Relaxed crystal structures

URuSi (Pnma), no spin, relaxed in r2SCAN:
{"group": "Pnma", "cell": {"a": 7.425, "b": 3.807, "c": 7.01}, "sites": [["U", "4c", -0.003, 0.25, 0.6437], ["Ru", "4c", 0.1287, 0.25, 0.0821], ["Si", "4c", 0.8001, 0.25, 0.1171]]}

URhSi (Pnma), relaxed in r2SCAN:
{"group": "Pnma", "cell": {"a": 7.245, "b": 4.231, "c": 7.071}, "sites": [["U", "4c", -0.0092, 0.25, 0.6715], ["Rh", "4c", 0.1352, 0.25, 0.0731], ["Si", "4c", 0.796, 0.25, 0.1089]]}

UIrSi (Pnma), relaxed in r2SCAN:
{"group": "Pnma", "cell": {"a": 7.196, "b": 4.232, "c": 7.14}, "sites": [["U", "4c", -0.0107, 0.25, 0.6715], ["Ir", "4c", 0.1399, 0.25, 0.0753], ["Si", "4c", 0.7972, 0.25, 0.109]]}

URuSi (Pnma), relaxed in r2SCAN:
{"group": "Pnma", "cell": {"a": 6.789, "b": 4.308, "c": 7.318}, "sites": [["U", "4c", -0.017, 0.25, 0.7055], ["Ru", "4c", 0.2233, 0.25, 0.0792], ["Si", "4c", 0.8206, 0.25, 0.0871]]}
